Relaxed structures from a DFT study of Hf(OMe)4 adsorbed on hydroxylated α-Al2O3(0001), with 15.3 bridging OH per nm²

They can include metastable forms and reference structures, such as a clean host or a free molecule. Learned potentials proposed many of the starting structures, and made any amorphous part.

A slab (Al49C4H33HfO88), relaxed in r2SCAN+rVV10 with the first 35 atoms held:
175
Lattice="12.5758 0 0 -6.2879 10.891 0 0 0 31" pbc="T T F"
Al 0.001 0 5
Al 8.085 1.556 5
Al 3.594 3.112 5
Al -0.897 4.668 5
Al 7.187 6.224 5
Al 2.696 7.78 5
Al -1.796 9.335 5
O 11.002 0.59 5.137
O 1.299 1.069 5.137
O 3.871 1.453 5.137
O 6.511 2.146 5.137
O 9.383 2.625 5.137
O -0.621 3.009 5.137
O 2.019 3.702 5.137
O 4.892 4.181 5.137
O 7.464 4.565 5.137
O -2.472 5.258 5.137
O 0.401 5.737 5.137
O 2.972 6.121 5.137
O 5.612 6.814 5.137
O -4.091 7.293 5.137
O -1.519 7.677 5.137
O 1.121 8.369 5.137
O 3.994 8.848 5.137
O 6.565 9.233 5.137
O -3.37 9.925 5.137
O -0.498 10.404 5.137
O 2.074 10.789 5.137
Al 5.391 1.038 6.002
Al 0.899 2.594 6.002
Al 8.984 4.149 6.002
Al 4.492 5.705 6.002
Al 0.001 7.261 6.002
Al -4.49 8.817 6.002
Al 3.594 10.373 6.002
Al 2.694 0.518 6.279
Al 10.779 2.074 6.283
Al 6.291 3.631 6.281
Al 1.796 5.189 6.279
Al -2.695 6.742 6.281
Al 5.39 8.299 6.282
Al 0.901 9.854 6.281
O 4.274 0.068 7.28
O 6.79 0.56 7.278
O 9.602 0.932 7.281
O -0.216 1.622 7.282
O 2.296 2.119 7.274
O 5.108 2.489 7.277
O 7.871 3.175 7.283
O 10.382 3.67 7.278
O 0.614 4.044 7.28
O 3.375 4.731 7.276
O 5.891 5.226 7.278
O 8.699 5.6 7.282
O -1.118 6.291 7.281
O 1.398 6.782 7.278
O 4.209 7.156 7.278
O 6.971 7.843 7.282
O -3.094 8.339 7.281
O -0.288 8.713 7.276
O 2.483 9.402 7.277
O 4.996 9.892 7.282
O -4.776 10.267 7.28
Al 3.594 3.113 8.132
Al -1.797 9.337 8.147
Al 8.092 1.552 8.156
Al -0.902 4.666 8.153
Al 7.188 6.221 8.154
Al 2.697 7.783 8.154
Al -6.288 10.89 8.161
Al 5.395 1.041 8.608
Al 0.887 2.594 8.605
Al 8.98 4.144 8.618
Al 4.496 5.708 8.606
Al -0.005 7.268 8.611
Al -4.495 8.815 8.61
Al 3.6 10.37 8.621
O 3.856 1.682 9.445
O 1.307 8.269 9.445
O 8.366 0.119 9.465
O 11.197 0.469 9.477
O 1.122 0.968 9.456
O 6.698 2.033 9.466
O 9.207 2.518 9.475
O -0.624 3.237 9.47
O 2.2 3.593 9.483
O 4.705 4.08 9.46
O 7.458 4.78 9.469
O -2.293 5.146 9.47
O 0.198 5.621 9.452
O 2.978 6.335 9.451
O 5.798 6.694 9.47
O 8.295 7.187 9.476
O -1.529 7.909 9.471
O 3.808 8.736 9.475
O 6.571 9.442 9.477
O -3.192 9.819 9.473
O -0.681 10.3 9.456
Al 1.788 5.214 10.349
Al 2.687 0.545 10.368
Al 10.786 2.063 10.415
Al 6.296 3.613 10.421
Al -2.697 6.746 10.38
Al 5.387 8.281 10.401
Al 0.907 9.849 10.388
Al 8.065 1.571 10.727
Al 3.623 3.129 10.68
Al -0.922 4.704 10.731
Al 7.153 6.201 10.727
Al 2.658 7.78 10.735
Al -1.807 9.384 10.712
Al -6.28 10.885 10.74
H 0.678 3.23 11.386
O -0.409 1.531 11.541
O 5.127 2.652 11.542
O 1.494 6.646 11.492
O 4.081 0.035 11.589
O 6.929 0.439 11.593
H 4.843 0.642 11.618
O 9.59 1.097 11.588
O 7.683 3.096 11.628
O -2.011 3.562 11.64
H 8.442 3.7 11.643
O 0.666 4.178 11.623
O 6.022 5.092 11.611
O 8.717 5.784 11.56
O -1.323 6.235 11.612
H -0.557 6.838 11.633
O 4.204 7.298 11.572
O -2.99 8.291 11.626
O -0.29 8.886 11.569
O 2.261 9.304 11.633
O 5.173 9.746 11.625
O -4.73 10.592 11.634
O 2.488 2.101 11.695
O 3.154 4.627 11.668
O 6.753 7.711 11.651
H 7.584 8.2 11.658
H 3.011 9.922 11.672
H 3.877 5.278 11.758
H -4.303 9.781 11.924
H 2.953 1.593 12.376
H -0.109 1.859 12.428
H 7.272 0.189 12.453
H 9.73 1.381 12.491
H 5.011 2.868 12.485
H -1.636 3.368 12.505
H 6.333 4.796 12.469
H 8.904 5.931 12.486
H 1.542 6.386 12.454
H 4.339 7.537 12.49
H -2.607 7.995 12.457
H -0.107 9.12 12.478
H 5.547 9.474 12.466
Hf 2.003 3.796 13.584
O 0.4 2.531 13.76
O 1.608 5.752 13.843
O 3.859 3.066 13.878
H 0.211 0.525 14.206
H 2.374 7.591 14.352
C 0.22 1.501 14.71
C 1.931 6.703 14.823
H 4.836 1.58 14.919
C 4.594 2.647 15.003
H 5.54 3.201 15.066
H -0.734 1.627 15.237
H 1.031 7.023 15.361
H 1.023 1.496 15.452
O 1.999 3.758 15.569
H 2.64 6.301 15.554
H 4.028 2.814 15.923
H 0.083 4.516 15.888
C 0.959 4.127 16.428
H 0.625 3.269 17.024
H 1.289 4.905 17.127

A slab (Al49C4H33HfO88), relaxed in r2SCAN+rVV10 with the first 35 atoms held:
175
Lattice="12.5758 0 0 -6.2879 10.891 0 0 0 31" pbc="T T F"
Al 0.001 0 5
Al 8.085 1.556 5
Al 3.594 3.112 5
Al -0.897 4.668 5
Al 7.187 6.224 5
Al 2.696 7.78 5
Al -1.796 9.335 5
O 11.002 0.59 5.137
O 1.299 1.069 5.137
O 3.871 1.453 5.137
O 6.511 2.146 5.137
O 9.383 2.625 5.137
O -0.621 3.009 5.137
O 2.019 3.702 5.137
O 4.892 4.181 5.137
O 7.464 4.565 5.137
O -2.472 5.258 5.137
O 0.401 5.737 5.137
O 2.972 6.121 5.137
O 5.612 6.814 5.137
O -4.091 7.293 5.137
O -1.519 7.677 5.137
O 1.121 8.369 5.137
O 3.994 8.848 5.137
O 6.565 9.233 5.137
O -3.37 9.925 5.137
O -0.498 10.404 5.137
O 2.074 10.789 5.137
Al 5.391 1.038 6.002
Al 0.899 2.594 6.002
Al 8.984 4.149 6.002
Al 4.492 5.705 6.002
Al 0.001 7.261 6.002
Al -4.49 8.817 6.002
Al 3.594 10.373 6.002
Al 2.699 0.521 6.279
Al 10.779 2.078 6.278
Al 6.289 3.632 6.283
Al 1.798 5.186 6.284
Al -2.694 6.741 6.284
Al 5.39 8.295 6.279
Al 0.897 9.854 6.281
O 4.272 0.065 7.28
O 6.787 0.558 7.276
O 9.596 0.932 7.281
O -0.216 1.624 7.269
O 2.3 2.119 7.275
O 5.108 2.491 7.277
O 7.871 3.177 7.282
O 10.384 3.667 7.284
O 0.612 4.044 7.28
O 3.381 4.74 7.281
O 5.893 5.229 7.279
O 8.702 5.598 7.281
O -1.116 6.286 7.285
O 1.398 6.78 7.283
O 4.207 7.163 7.285
O 6.971 7.843 7.281
O -3.094 8.34 7.282
O -0.285 8.71 7.278
O 2.48 9.399 7.284
O 4.989 9.893 7.271
O -4.773 10.264 7.268
Al 0.004 0.002 8.099
Al -1.796 9.336 8.15
Al 8.078 1.554 8.155
Al 3.6 3.118 8.161
Al -0.897 4.663 8.162
Al 7.19 6.218 8.159
Al 2.692 7.776 8.157
Al 5.386 1.047 8.613
Al 0.915 2.603 8.611
Al 8.979 4.148 8.618
Al 4.492 5.706 8.618
Al -0.009 7.255 8.616
Al -4.49 8.807 8.613
Al 3.584 10.379 8.602
O 11.203 0.484 9.448
O 1.132 0.95 9.433
O 2.214 3.615 9.447
O 6.55 9.448 9.442
O 8.351 0.11 9.462
O 3.876 1.685 9.459
O 6.703 2.033 9.466
O 9.202 2.509 9.47
O -0.612 3.212 9.477
O 4.713 4.08 9.472
O 7.464 4.788 9.473
O -2.286 5.131 9.483
O 0.21 5.626 9.476
O 2.982 6.363 9.48
O 5.791 6.704 9.473
O 8.298 7.179 9.462
O -1.531 7.899 9.463
O 1.303 8.257 9.466
O 3.808 8.775 9.495
O -3.209 9.819 9.487
O -0.694 10.296 9.451
Al 2.727 0.547 10.428
Al 10.78 2.062 10.374
Al 6.297 3.627 10.402
Al 1.803 5.188 10.396
Al -2.701 6.741 10.4
Al 5.383 8.289 10.391
Al 0.866 9.848 10.378
Al 0.054 -0.001 10.599
Al 8.081 1.564 10.731
Al 3.574 3.133 10.742
Al -0.919 4.676 10.747
Al 7.164 6.258 10.74
Al 2.661 7.814 10.737
Al -1.823 9.358 10.718
O 9.643 1.028 11.54
O 2.43 2.006 11.516
O 6.755 7.811 11.533
O 6.926 0.45 11.59
O -0.333 1.477 11.646
H 0.378 2.151 11.621
O 5.123 2.659 11.564
O 7.681 3.083 11.633
O 10.553 3.499 11.61
O 0.63 4.201 11.566
O 3.171 4.66 11.635
O 6.043 5.112 11.618
O 8.702 5.774 11.584
O -1.337 6.203 11.636
O 1.541 6.669 11.609
O 4.194 7.426 11.625
O -2.969 8.25 11.602
O -0.299 8.864 11.555
H 4.403 10.406 11.637
O -2.212 10.867 11.616
H 4.799 0.621 11.672
H 8.43 3.701 11.662
H 3.934 5.26 11.682
H -0.583 6.815 11.669
O 2.188 9.309 11.655
H -4.558 9.543 11.704
O 5.235 9.907 11.713
H 2.782 10.062 11.74
O -4.807 10.487 11.679
H 1.915 6.39 12.448
H 7.203 0.213 12.477
H 9.926 1.094 12.495
H 2.225 1.827 12.463
H 5.261 2.853 12.491
H -1.737 3.212 12.482
H 0.822 4.356 12.491
H 6.407 4.826 12.459
H 8.893 6.016 12.49
H 4.346 7.801 12.495
H -2.618 8.01 12.463
H 6.678 8.113 12.473
H -0.104 9.092 12.463
Hf 0.038 0.065 13.626
O 10.697 0.741 13.837
O 1.423 1.498 13.846
O 6.666 8.949 13.841
H -4.248 7.763 14.119
H 9.093 1.686 14.705
C 7.57 8.307 14.703
H 2.377 3.022 14.844
H 3.22 1.46 14.86
C 2.232 1.936 14.908
C 9.928 1.03 14.98
H 7.055 7.579 15.341
H 9.511 0.118 15.423
H -4.482 9.017 15.353
O 0.101 0.057 15.601
H 10.527 1.534 15.745
H 1.773 1.691 15.87
H 5.291 9.273 16.163
C 5.84 10.127 16.586
H 6.625 9.726 17.239
H 5.143 10.691 17.219

The free adsorbate (C4H12HfO4), relaxed in r2SCAN+rVV10:
21
C4H12HfO4
Hf 0 0 -0.001
C -0.954 0.289 3.153
O -0.55 0.163 1.827
H -1.86 -0.297 3.339
H -0.171 -0.066 3.831
H -1.168 1.335 3.394
C -2.034 -2.075 -1.582
O -1.182 -1.197 -0.919
H -1.478 -2.936 -1.967
H -2.811 -2.444 -0.906
H -2.522 -1.577 -2.426
C 3.083 -1.191 -0.132
O 1.786 -0.69 -0.073
H 3.749 -0.48 -0.631
H 3.108 -2.133 -0.688
H 3.471 -1.376 0.875
C -0.095 2.977 -1.439
O -0.054 1.722 -0.838
H -0.433 3.736 -0.726
H 0.898 3.264 -1.8
H -0.783 2.976 -2.291
